Relaxed structures from a DFT study of CH3CH(CH2)OH adsorbed on Mo(110)

They can include metastable forms and reference structures, such as a clean host or a free molecule. Learned potentials proposed many of the starting structures, and made any amorphous part.

A slab (C3H7Mo64O), relaxed in rev-vdW-DF2 with the first 32 atoms held:
75
Lattice="10.9074 0 0 -3.6358 10.2836 0 0 0 25" pbc="T T F"
Mo 0 0 6
Mo 2.727 0 6
Mo 5.454 0 6
Mo 8.181 0 6
Mo -0.909 2.571 6
Mo 1.818 2.571 6
Mo 4.545 2.571 6
Mo 7.272 2.571 6
Mo -1.818 5.142 6
Mo 0.909 5.142 6
Mo 3.636 5.142 6
Mo 6.363 5.142 6
Mo -2.727 7.713 6
Mo 0 7.713 6
Mo 2.727 7.713 6
Mo 5.454 7.713 6
Mo 0.909 1.285 8.226
Mo 3.636 1.285 8.226
Mo 6.363 1.285 8.226
Mo 9.089 1.285 8.226
Mo 0 3.856 8.226
Mo 2.727 3.856 8.226
Mo 5.454 3.856 8.226
Mo 8.181 3.856 8.226
Mo -0.909 6.427 8.226
Mo 1.818 6.427 8.226
Mo 4.545 6.427 8.226
Mo 7.272 6.427 8.226
Mo -1.818 8.998 8.226
Mo 0.909 8.998 8.226
Mo 3.636 8.998 8.226
Mo 6.363 8.998 8.226
Mo 8.19 0.015 10.45
Mo 0.902 5.122 10.443
Mo 0.002 0.002 10.464
Mo 2.73 0 10.458
Mo 1.819 2.572 10.465
Mo 4.544 2.569 10.457
Mo 7.268 2.572 10.462
Mo 9.997 2.569 10.469
Mo -1.818 5.145 10.463
Mo 3.635 5.139 10.466
Mo 6.354 5.15 10.46
Mo -2.72 7.716 10.451
Mo 0.009 7.712 10.47
Mo 2.741 7.709 10.464
Mo 5.446 7.712 10.479
Mo 1.823 10.277 10.47
Mo 0.906 1.286 12.597
Mo 3.643 1.294 12.604
Mo 6.359 1.305 12.604
Mo 9.081 1.289 12.607
Mo 0 3.857 12.602
Mo 2.721 3.856 12.603
Mo 5.444 3.867 12.606
Mo 8.188 3.856 12.598
Mo -0.928 6.44 12.59
Mo 1.839 6.412 12.59
Mo 7.278 6.446 12.613
Mo -1.794 8.992 12.611
Mo 0.885 9.032 12.632
Mo 3.597 9.026 12.65
Mo 6.392 9.007 12.57
Mo 4.637 6.372 12.691
C 2.182 8.009 14.352
H 4.271 8.962 14.509
H 1.888 6.932 14.617
O 4.226 6.909 14.931
H 1.41 8.607 14.894
C 3.547 8.196 15.02
H 5.158 7.023 15.224
C 3.492 8.691 16.455
H 2.992 9.67 16.482
H 4.504 8.814 16.871
H 2.928 7.979 17.074

A slab (C3H7Mo64O), relaxed in rev-vdW-DF2 with the first 32 atoms held:
75
Lattice="10.9074 0 0 -3.6358 10.2836 0 0 0 25" pbc="T T F"
Mo 0 0 6
Mo 2.727 0 6
Mo 5.454 0 6
Mo 8.181 0 6
Mo -0.909 2.571 6
Mo 1.818 2.571 6
Mo 4.545 2.571 6
Mo 7.272 2.571 6
Mo -1.818 5.142 6
Mo 0.909 5.142 6
Mo 3.636 5.142 6
Mo 6.363 5.142 6
Mo -2.727 7.713 6
Mo 0 7.713 6
Mo 2.727 7.713 6
Mo 5.454 7.713 6
Mo 0.909 1.285 8.226
Mo 3.636 1.285 8.226
Mo 6.363 1.285 8.226
Mo 9.089 1.285 8.226
Mo 0 3.856 8.226
Mo 2.727 3.856 8.226
Mo 5.454 3.856 8.226
Mo 8.181 3.856 8.226
Mo -0.909 6.427 8.226
Mo 1.818 6.427 8.226
Mo 4.545 6.427 8.226
Mo 7.272 6.427 8.226
Mo -1.818 8.998 8.226
Mo 0.909 8.998 8.226
Mo 3.636 8.998 8.226
Mo 6.363 8.998 8.226
Mo 7.272 2.57 10.443
Mo 7.264 10.255 10.435
Mo 2.717 0.001 10.468
Mo 5.438 0.007 10.466
Mo 8.175 0.001 10.464
Mo -0.9 2.569 10.469
Mo 1.816 2.571 10.479
Mo 4.539 2.569 10.465
Mo -1.803 5.135 10.468
Mo 0.913 5.144 10.46
Mo 6.37 5.147 10.458
Mo 3.643 5.157 10.452
Mo -2.722 7.712 10.462
Mo -0.001 7.713 10.465
Mo 2.723 7.714 10.468
Mo 5.452 7.708 10.462
Mo 0.89 1.264 12.618
Mo 6.344 1.312 12.616
Mo 9.038 1.272 12.569
Mo 8.19 3.842 12.607
Mo 2.716 3.914 12.586
Mo 5.518 3.881 12.559
Mo -0.888 6.407 12.6
Mo 1.823 6.412 12.609
Mo 4.547 6.445 12.61
Mo 7.268 6.439 12.599
Mo -1.831 9.011 12.609
Mo 0.882 9.032 12.604
Mo 3.637 8.989 12.599
Mo 6.37 8.982 12.6
Mo 3.685 1.288 12.667
Mo -0.036 3.816 12.682
O 3.066 2.628 14.48
C 0.621 2.412 14.61
H 0.084 3.403 14.762
H 3.889 2.845 14.973
H -0.076 1.695 15.078
C 1.891 2.442 15.433
H 2.07 1.453 15.883
H 1.851 4.535 15.971
C 1.979 3.555 16.458
H 2.938 3.546 17
H 1.175 3.427 17.198

A slab (C3H7Mo64O), relaxed in rev-vdW-DF2 with the first 32 atoms held:
75
Lattice="10.9074 0 0 -3.6358 10.2836 0 0 0 25" pbc="T T F"
Mo 0 0 6
Mo 2.727 0 6
Mo 5.454 0 6
Mo 8.181 0 6
Mo -0.909 2.571 6
Mo 1.818 2.571 6
Mo 4.545 2.571 6
Mo 7.272 2.571 6
Mo -1.818 5.142 6
Mo 0.909 5.142 6
Mo 3.636 5.142 6
Mo 6.363 5.142 6
Mo -2.727 7.713 6
Mo 0 7.713 6
Mo 2.727 7.713 6
Mo 5.454 7.713 6
Mo 0.909 1.285 8.226
Mo 3.636 1.285 8.226
Mo 6.363 1.285 8.226
Mo 9.089 1.285 8.226
Mo 0 3.856 8.226
Mo 2.727 3.856 8.226
Mo 5.454 3.856 8.226
Mo 8.181 3.856 8.226
Mo -0.909 6.427 8.226
Mo 1.818 6.427 8.226
Mo 4.545 6.427 8.226
Mo 7.272 6.427 8.226
Mo -1.818 8.998 8.226
Mo 0.909 8.998 8.226
Mo 3.636 8.998 8.226
Mo 6.363 8.998 8.226
Mo -0.91 10.267 10.448
Mo 0.003 0.004 10.466
Mo 8.179 0.001 10.457
Mo 1.83 2.565 10.472
Mo 4.538 2.577 10.465
Mo 7.271 2.578 10.465
Mo 9.997 2.573 10.463
Mo -1.819 5.144 10.459
Mo 0.914 5.139 10.463
Mo 3.644 5.133 10.467
Mo 6.377 5.148 10.45
Mo -2.728 7.713 10.467
Mo -0.003 7.713 10.459
Mo 2.724 7.712 10.463
Mo 5.453 7.713 10.463
Mo 1.812 10.282 10.464
Mo 6.433 1.236 12.584
Mo 0.894 1.269 12.584
Mo 3.661 1.288 12.633
Mo 9.097 1.282 12.611
Mo 5.451 3.835 12.636
Mo 8.156 3.849 12.608
Mo -0.032 3.856 12.575
Mo -0.91 6.431 12.596
Mo 4.551 6.449 12.581
Mo 7.271 6.412 12.607
Mo 1.819 6.455 12.581
Mo -1.808 9 12.605
Mo 0.908 9.023 12.606
Mo 3.641 8.991 12.615
Mo 6.362 8.994 12.597
Mo 2.719 3.85 12.691
C 3.944 2.981 14.38
H 1.997 4.112 14.501
H 3.945 1.881 14.671
H 4.963 3.342 14.716
C 2.89 3.724 15.209
H 3.788 5.45 15.202
H 1.744 1.96 15.708
O 3.379 4.858 15.874
C 2.15 2.851 16.208
H 1.325 3.413 16.666
H 2.85 2.537 16.997

A slab (C3H7Mo64O), relaxed in rev-vdW-DF2 with the first 32 atoms held:
75
Lattice="10.9074 0 0 -3.6358 10.2836 0 0 0 25" pbc="T T F"
Mo 0 0 6
Mo 2.727 0 6
Mo 5.454 0 6
Mo 8.181 0 6
Mo -0.909 2.571 6
Mo 1.818 2.571 6
Mo 4.545 2.571 6
Mo 7.272 2.571 6
Mo -1.818 5.142 6
Mo 0.909 5.142 6
Mo 3.636 5.142 6
Mo 6.363 5.142 6
Mo -2.727 7.713 6
Mo 0 7.713 6
Mo 2.727 7.713 6
Mo 5.454 7.713 6
Mo 0.909 1.285 8.226
Mo 3.636 1.285 8.226
Mo 6.363 1.285 8.226
Mo 9.089 1.285 8.226
Mo 0 3.856 8.226
Mo 2.727 3.856 8.226
Mo 5.454 3.856 8.226
Mo 8.181 3.856 8.226
Mo -0.909 6.427 8.226
Mo 1.818 6.427 8.226
Mo 4.545 6.427 8.226
Mo 7.272 6.427 8.226
Mo -1.818 8.998 8.226
Mo 0.909 8.998 8.226
Mo 3.636 8.998 8.226
Mo 6.363 8.998 8.226
Mo -1.819 5.143 10.442
Mo 5.462 7.741 10.435
Mo 0.002 0.004 10.462
Mo 5.454 0.001 10.465
Mo 8.176 0 10.462
Mo 1.812 2.556 10.452
Mo 4.541 2.569 10.46
Mo 7.256 2.577 10.469
Mo 9.991 2.566 10.458
Mo 0.916 5.144 10.467
Mo 3.639 5.142 10.479
Mo 6.354 5.144 10.468
Mo -2.721 7.713 10.463
Mo 0.015 7.706 10.465
Mo 2.737 7.711 10.468
Mo -0.905 10.282 10.468
Mo 0.906 1.268 12.611
Mo 3.631 1.303 12.609
Mo 6.342 1.306 12.6
Mo 9.094 1.274 12.599
Mo -0.065 3.832 12.558
Mo 2.74 3.8 12.587
Mo 8.169 3.871 12.606
Mo -0.892 6.401 12.616
Mo 4.563 6.45 12.618
Mo 7.324 6.441 12.569
Mo -1.819 9.008 12.598
Mo 0.936 8.965 12.603
Mo 3.648 8.988 12.607
Mo 6.355 9.014 12.6
Mo 5.488 3.9 12.683
Mo 1.768 6.428 12.668
O 2.38 5.062 14.478
C 4.827 5.277 14.614
H 5.405 4.312 14.764
H 1.557 4.83 14.965
H 5.503 6.026 15.06
C 3.562 5.202 15.44
H 3.325 7.332 15.702
H 3.509 4.266 16.021
C 3.3 6.413 16.31
H 2.324 6.348 16.812
H 4.079 6.481 17.084

A slab (C3H7Mo64O), relaxed in rev-vdW-DF2 with the first 32 atoms held:
75
Lattice="10.9074 0 0 -3.6358 10.2836 0 0 0 25" pbc="T T F"
Mo 0 0 6
Mo 2.727 0 6
Mo 5.454 0 6
Mo 8.181 0 6
Mo -0.909 2.571 6
Mo 1.818 2.571 6
Mo 4.545 2.571 6
Mo 7.272 2.571 6
Mo -1.818 5.142 6
Mo 0.909 5.142 6
Mo 3.636 5.142 6
Mo 6.363 5.142 6
Mo -2.727 7.713 6
Mo 0 7.713 6
Mo 2.727 7.713 6
Mo 5.454 7.713 6
Mo 0.909 1.285 8.226
Mo 3.636 1.285 8.226
Mo 6.363 1.285 8.226
Mo 9.089 1.285 8.226
Mo 0 3.856 8.226
Mo 2.727 3.856 8.226
Mo 5.454 3.856 8.226
Mo 8.181 3.856 8.226
Mo -0.909 6.427 8.226
Mo 1.818 6.427 8.226
Mo 4.545 6.427 8.226
Mo 7.272 6.427 8.226
Mo -1.818 8.998 8.226
Mo 0.909 8.998 8.226
Mo 3.636 8.998 8.226
Mo 6.363 8.998 8.226
Mo 4.543 2.575 10.448
Mo 8.195 0.003 10.455
Mo -0.908 2.572 10.464
Mo 1.817 2.565 10.455
Mo 7.27 2.573 10.466
Mo -1.819 5.143 10.468
Mo 0.908 5.134 10.457
Mo 3.626 5.147 10.451
Mo 6.362 5.146 10.459
Mo -2.724 7.716 10.46
Mo 0.006 7.704 10.47
Mo 2.723 7.72 10.476
Mo 5.45 7.724 10.464
Mo -3.635 10.282 10.46
Mo -0.904 10.276 10.461
Mo 1.824 10.276 10.476
Mo 0.908 1.28 12.598
Mo 3.632 1.313 12.593
Mo 6.372 1.34 12.565
Mo 9.099 1.271 12.605
Mo -0.017 3.835 12.593
Mo 2.73 3.838 12.589
Mo 5.444 3.876 12.603
Mo 8.187 3.859 12.606
Mo -0.938 6.436 12.591
Mo 1.837 6.375 12.646
Mo 4.552 6.421 12.582
Mo 7.276 6.429 12.602
Mo -1.791 8.998 12.598
Mo 6.334 8.999 12.601
Mo 0.934 9.061 12.649
Mo 3.621 8.968 12.68
C 2.28 8.954 14.618
O 1.638 6.644 14.845
H 1.261 9.415 14.791
H 2.945 9.736 15.036
H 1.749 5.797 15.32
H 3.462 7.398 15.524
C 2.404 7.721 15.499
C 1.861 7.9 16.908
H 0.802 8.198 16.873
H 2.43 8.684 17.427
H 1.95 6.974 17.497
